Relaxed crystal structures

Ti2Fe3Sb2 (R3m), relaxed in r2SCAN:
{"group": "R3m", "cell": {"a": 4.235, "c": 20.608}, "sites": [["Ti", "3a", 0, 0, 0], ["Fe", "3a", 0, 0, 0.1259], ["Sb", "3a", 0, 0, 0.2505], ["Fe", "3a", 0, 0, 0.3789], ["Ti", "3a", 0, 0, 0.5054], ["Fe", "3a", 0, 0, 0.6301], ["Sb", "3a", 0, 0, 0.7566]]}

NbFeAs (F-43m), relaxed in r2SCAN:
{"group": "F-43m", "cell": {"a": 5.663}, "sites": [["Nb", "4a", 0, 0, 0], ["Fe", "4c", 0.25, 0.25, 0.25], ["As", "4b", 0.5, 0.5, 0.5]]}

Fe2ZrSi (Fm-3m), relaxed in r2SCAN:
{"group": "Fm-3m", "cell": {"a": 5.891}, "sites": [["Fe", "8c", 0.25, 0.25, 0.25], ["Zr", "4a", 0, 0, 0], ["Si", "4b", 0.5, 0.5, 0.5]]}

NbFeSb (Pnma), relaxed in r2SCAN:
{"group": "Pnma", "cell": {"a": 6.614, "b": 4.235, "c": 7.37}, "sites": [["Nb", "4c", 0.0037, 0.25, 0.7247], ["Fe", "4c", 0.1301, 0.25, 0.0771], ["Sb", "4c", 0.7488, 0.25, 0.0911]]}

NbFeSb (P-62m), relaxed in r2SCAN:
{"group": "P-62m", "cell": {"a": 6.394, "c": 4.351}, "sites": [["Nb", "3g", 0.5463, 0, 0.5], ["Fe", "3f", 0.2259, 0, 0], ["Sb", "2c", "1/3", "2/3", 0], ["Sb", "1b", 0, 0, 0.5]]}
